Relaxed structures: P42/mnm MoO2(001) on Fm-3m MgO(100)

2 cells of MoO2(001) on 5 of MgO(100), with [1-10] along [01-3]; the film is strained by −4.8% and −4.8% in the plane and +5.9% along its normal. The learned potential PET-MAD placed the film on the substrate, for up to three pairs of terminations. DFT then relaxed up to 6 Å on each side of the interface, with the rest of the substrate held and the rest of the film rigid, and the same atoms of each slab alone.

The interface (45 Mg, 18 Mo and 81 O atoms), relaxed in r2SCAN+rVV10:
144
Lattice="2.9591 5.9181 0 -5.9181 2.9591 0 0 0 44.8" pbc="T T F"
O -1.482 1.479 7.14
O -4.441 4.438 7.14
O -1.482 4.438 7.14
O 1.477 4.438 7.14
O -1.482 7.397 7.14
Mg -2.962 2.959 7.156
Mg -0.003 2.959 7.156
Mg -2.962 5.918 7.156
Mg -0.003 5.918 7.156
Mg 2.956 5.918 7.156
Mg -1.482 1.479 9.245
Mg -4.441 4.439 9.245
Mg -1.482 4.439 9.245
Mg 1.477 4.439 9.245
Mg -1.482 7.397 9.245
O -2.962 2.958 9.263
O -0.003 2.959 9.263
O -2.962 5.918 9.263
O -0.003 5.918 9.263
O 2.956 5.918 9.263
Mg -2.961 2.959 11.339
Mg -0.002 2.959 11.339
Mg -2.961 5.918 11.339
Mg -0.002 5.918 11.339
Mg 2.957 5.918 11.339
O -1.481 1.479 11.357
O -4.44 4.438 11.357
O -1.481 4.438 11.357
O 1.478 4.438 11.357
O -1.481 7.397 11.357
O 0 0 13.439
Mg -1.48 1.48 13.439
O -2.959 2.959 13.439
O 0 2.959 13.439
Mg -4.439 4.439 13.439
Mg -1.48 4.439 13.439
Mg 1.48 4.439 13.439
O -2.959 5.918 13.439
O 0 5.918 13.439
Mg -1.48 7.398 13.439
Mg 0 0 15.532
O -1.48 1.48 15.532
Mg -2.959 2.959 15.532
Mg 0 2.959 15.532
O -4.439 4.439 15.532
O -1.48 4.439 15.532
O 1.48 4.439 15.532
Mg -2.959 5.918 15.532
Mg 0 5.918 15.532
O -1.48 7.398 15.532
O 0 0 17.624
Mg -1.48 1.48 17.624
O -2.959 2.959 17.624
O 0 2.959 17.624
Mg -4.439 4.439 17.624
Mg -1.48 4.439 17.624
Mg 1.48 4.439 17.624
O -2.959 5.918 17.624
O 0 5.918 17.624
Mg -1.48 7.398 17.624
Mg -0.004 0.004 19.732
O -1.478 1.483 19.728
Mg -2.962 2.958 19.725
Mg 0.007 2.954 19.726
O -4.443 4.433 19.726
O -1.473 4.436 19.722
O 1.481 4.441 19.727
Mg -2.963 5.918 19.72
Mg 0.008 5.918 19.728
O -1.48 7.398 19.729
Mg -1.487 1.479 21.84
O 0.009 2.945 21.846
O -2.964 2.952 21.823
Mg -4.452 4.437 21.849
Mg -1.474 4.417 21.789
Mg 1.503 4.441 21.841
O -2.972 5.921 21.782
O 0.042 5.906 21.836
Mg -1.48 7.416 21.82
O -0.025 0.024 21.875
O -1.465 4.412 23.777
Mg -2.843 5.883 23.811
O -1.493 7.373 23.823
Mg -0.064 5.894 23.924
Mg -3.035 3 23.981
Mg -0.018 3.009 23.956
O -4.432 4.525 23.992
Mg -5.881 2.941 24.123
O -1.582 1.459 24.16
O 1.569 4.392 24.157
O -3.456 2.569 26.003
O -0.097 3.252 25.992
O -0.162 0.551 26.185
O -2.216 5.261 26.244
Mo -3.997 6.05 26.329
Mo -1.658 1.731 26.401
O 0.279 6.134 27.242
Mo -4.732 2.795 27.341
Mo -0.818 4.607 27.339
O -3.017 7.275 27.528
O -4.308 4.641 27.66
O -1.494 2.892 27.892
Mo -2.077 1.395 28.872
O -1.887 5.231 28.934
Mo -3.76 6.027 28.886
O -0.365 0.547 29.021
O -3.946 2.328 29.038
O 0.445 4.034 29.012
O -4.268 4.774 30.417
O -1.611 2.679 30.453
O 0.168 6.195 30.475
O -3.101 7.173 30.482
Mo -5.167 2.987 30.585
Mo -0.744 4.463 30.579
O -0.498 0.669 31.905
Mo -2.217 1.503 31.915
O -3.935 2.342 31.907
O 0.503 3.821 31.907
O -1.977 5.107 31.905
Mo -3.696 5.942 31.915
Mo -5.175 2.982 33.335
Mo -0.736 4.461 33.335
O -1.626 2.704 33.386
O -4.278 4.738 33.389
O 0.16 6.217 33.389
O -3.106 7.143 33.386
O -0.429 0.619 34.828
O -4 2.384 34.823
O 0.439 3.864 34.823
O -1.909 5.058 34.828
Mo -2.215 1.502 34.922
Mo -3.694 5.941 34.922
O -1.57 2.804 36.222
O -4.331 4.635 36.22
O 0.108 6.114 36.22
O -3.05 7.242 36.222
Mo -5.175 2.983 36.51
Mo -0.736 4.463 36.51
Mo -2.218 1.502 37.476
Mo -3.698 5.94 37.476
O -0.549 0.672 37.717
O -3.884 2.33 37.729
O 0.555 3.809 37.729
O -2.028 5.111 37.717

The strained slab of P42/mnm MoO2(001) alone (18 Mo and 36 O atoms), relaxed in r2SCAN+rVV10:
54
Lattice="2.9591 5.9181 0 -5.9181 2.9591 0 0 0 25.6" pbc="T T F"
O -3.747 2.12 6.76
O -2.127 5.047 6.758
O -0.401 0.487 7.091
O 0.444 3.721 7.091
Mo -2.04 1.281 7.404
Mo -3.835 5.886 7.402
Mo -4.824 2.672 8.146
Mo -1.051 4.496 8.143
O -1.57 2.736 8.557
O -4.303 4.432 8.556
O 0.113 5.918 8.565
O -3.027 7.166 8.564
Mo -2.151 1.345 9.846
Mo -3.721 5.822 9.845
O -4.009 2.244 9.931
O -1.864 4.92 9.93
O -0.421 0.501 10.01
O 0.472 3.71 10.015
O -1.63 2.574 11.407
O -4.244 4.592 11.407
O 0.169 6.087 11.406
O -3.083 6.998 11.408
Mo -5.171 2.85 11.492
Mo -0.701 4.315 11.492
O -0.477 0.528 12.847
O -3.915 2.201 12.849
O 0.524 3.681 12.849
O -1.957 4.967 12.847
Mo -2.196 1.363 12.857
Mo -3.676 5.801 12.857
O -1.605 2.564 14.328
Mo -5.154 2.841 14.277
Mo -0.716 4.321 14.277
O -4.258 4.597 14.331
O 0.181 6.077 14.331
O -3.085 7.003 14.328
O -0.409 0.479 15.77
O -3.979 2.244 15.765
O 0.459 3.723 15.765
O -1.888 4.917 15.77
Mo -2.194 1.362 15.864
Mo -3.674 5.801 15.864
O -1.55 2.663 17.164
O -4.31 4.494 17.162
O 0.129 5.974 17.162
O -3.029 7.102 17.164
Mo -5.154 2.843 17.451
Mo -0.715 4.322 17.451
Mo -2.197 1.361 18.419
Mo -3.677 5.8 18.419
O -0.528 0.532 18.659
O -3.863 2.189 18.671
O 0.575 3.669 18.671
O -2.008 4.97 18.659
